Relaxed structures: P4/mmm CoPt(101) on Pnma FeB(001)

4 cells of CoPt(101) on 3 of FeB(001), with [010] along [100]; the film is strained by +2.5% and −4.4% in the plane and +1.0% along its normal. The learned potential PET-MAD placed the film on the substrate, for up to three pairs of terminations. DFT then relaxed up to 6 Å on each side of the interface, with the rest of the substrate held and the rest of the film rigid, and the same atoms of each slab alone.

The interface (36 B, 24 Co, 36 Fe and 24 Pt atoms), relaxed in r2SCAN+rVV10:
120
Lattice="0 5.4772 0 -8.7472 0 0 0 0 38.4" pbc="T T F"
Fe -6.56 3.719 7.178
Fe -3.645 3.719 7.178
Fe -0.729 3.719 7.178
B -8.018 5.282 7.196
B -5.103 5.282 7.196
B -2.187 5.282 7.196
B -6.56 0.195 8.128
B -3.645 0.195 8.128
B -0.729 0.195 8.128
Fe -8.018 1.758 8.146
Fe -5.103 1.758 8.146
Fe -2.187 1.758 8.146
B -6.56 2.934 9.23
B -3.645 2.934 9.23
B -0.729 2.934 9.23
Fe -8.018 4.497 9.212
Fe -5.103 4.497 9.212
Fe -2.187 4.497 9.212
Fe -6.56 0.98 10.18
Fe -3.645 0.98 10.18
Fe -0.729 0.98 10.18
B -8.018 2.543 10.162
B -5.103 2.543 10.162
B -2.187 2.543 10.162
Fe -6.56 3.719 11.246
Fe -3.645 3.719 11.246
Fe -0.729 3.719 11.246
B -8.018 5.282 11.264
B -5.103 5.282 11.264
B -2.187 5.282 11.264
B -6.56 0.195 12.195
B -3.645 0.195 12.195
B -0.729 0.195 12.195
Fe -8.018 1.758 12.214
Fe -5.103 1.758 12.214
Fe -2.187 1.758 12.214
B -6.56 2.934 13.298
B -3.645 2.934 13.298
B -0.729 2.934 13.298
Fe -8.018 4.497 13.28
Fe -5.103 4.497 13.28
Fe -2.187 4.497 13.28
B -8.014 2.546 14.228
B -5.098 2.546 14.225
B -2.187 2.546 14.226
Fe -6.552 0.99 14.254
Fe -3.642 0.984 14.263
Fe -0.727 0.992 14.254
Fe -6.548 3.703 15.314
Fe -3.638 3.697 15.317
Fe -0.725 3.706 15.312
B -8.009 5.272 15.326
B -5.093 5.274 15.337
B -2.181 5.274 15.335
B -6.558 0.179 16.242
B -0.711 0.179 16.24
B -3.635 0.167 16.259
Fe -8.007 1.765 16.266
Fe -5.087 1.768 16.294
Fe -2.176 1.764 16.294
B -3.629 2.942 17.422
B -6.565 2.977 17.419
B -0.698 2.975 17.401
Fe -8.005 4.493 17.367
Fe -5.117 4.514 17.357
Fe -2.142 4.512 17.352
Fe -6.573 0.979 18.215
Fe -0.672 0.973 18.214
Fe -3.634 0.896 18.313
B -5.101 2.597 18.294
B -2.153 2.593 18.284
B -8.01 2.562 18.352
Co -3.612 3.911 19.378
Co -7.982 1.09 20.207
Co -8.003 3.709 20.161
Pt -5.755 5.088 20.184
Pt -1.458 5.073 20.198
Pt -5.63 2.38 20.323
Pt -1.562 2.366 20.285
Co -3.613 0.878 20.618
Co -0.781 0.964 22.424
Pt -7.339 2.359 22.449
Co -0.768 3.706 22.39
Pt -7.358 5.1 22.387
Co -5.163 0.934 22.487
Co -5.166 3.741 22.496
Pt -2.97 2.344 22.574
Pt -2.925 5.028 22.577
Pt -0.205 2.344 24.639
Pt -0.201 5.077 24.63
Co -6.78 0.976 24.666
Co -2.395 0.976 24.7
Pt -4.597 2.347 24.693
Co -6.774 3.727 24.669
Co -2.396 3.707 24.736
Pt -4.586 5.088 24.691
Co -8.32 0.976 26.868
Co -3.947 0.976 26.868
Pt -6.133 2.345 26.868
Pt -1.76 2.345 26.868
Co -8.32 3.714 26.868
Co -3.947 3.714 26.868
Pt -6.133 5.083 26.868
Pt -1.76 5.083 26.868
Co -5.44 0.976 29.058
Co -1.066 0.976 29.058
Pt -7.626 2.345 29.058
Pt -3.253 2.345 29.058
Co -5.44 3.714 29.058
Co -1.066 3.714 29.058
Pt -7.626 5.083 29.058
Pt -3.253 5.083 29.058
Co -6.933 0.976 31.249
Co -2.559 0.976 31.249
Pt -4.746 2.345 31.249
Pt -0.372 2.345 31.249
Co -6.933 3.714 31.249
Co -2.559 3.714 31.249
Pt -4.746 5.083 31.249
Pt -0.372 5.083 31.249

The strained slab of P4/mmm CoPt(101) alone (24 Co and 24 Pt atoms), relaxed in r2SCAN+rVV10:
48
Lattice="0 5.4772 0 -8.7472 0 0 0 0 24" pbc="T T F"
Pt -5.776 2.351 6.505
Pt -1.402 2.351 6.505
Pt -5.776 5.089 6.505
Pt -1.402 5.089 6.505
Co -8.001 0.977 6.592
Co -3.627 0.977 6.592
Co -8.001 3.716 6.592
Co -3.627 3.716 6.592
Co -5.144 0.996 8.675
Co -0.771 0.996 8.675
Pt -7.319 2.367 8.726
Pt -2.945 2.367 8.726
Co -5.144 3.735 8.675
Co -0.771 3.735 8.675
Pt -7.319 5.106 8.726
Pt -2.945 5.106 8.726
Co -6.638 0.994 10.901
Co -2.264 0.994 10.901
Pt -4.449 2.363 10.898
Pt -0.076 2.363 10.898
Co -6.638 3.732 10.901
Co -2.264 3.732 10.901
Pt -4.449 5.102 10.898
Pt -0.076 5.102 10.898
Co -8.137 0.99 13.095
Co -3.763 0.99 13.095
Pt -5.95 2.359 13.095
Pt -1.576 2.359 13.095
Co -8.137 3.728 13.095
Co -3.763 3.728 13.095
Pt -5.95 5.098 13.095
Pt -1.576 5.098 13.095
Co -5.256 0.99 15.286
Co -0.883 0.99 15.286
Pt -7.443 2.359 15.286
Pt -3.07 2.359 15.286
Co -5.256 3.728 15.286
Co -0.883 3.728 15.286
Pt -7.443 5.098 15.286
Pt -3.07 5.098 15.286
Co -6.749 0.99 17.477
Co -2.376 0.99 17.477
Pt -4.562 2.359 17.477
Pt -0.189 2.359 17.477
Co -6.749 3.728 17.477
Co -2.376 3.728 17.477
Pt -4.562 5.098 17.477
Pt -0.189 5.098 17.477
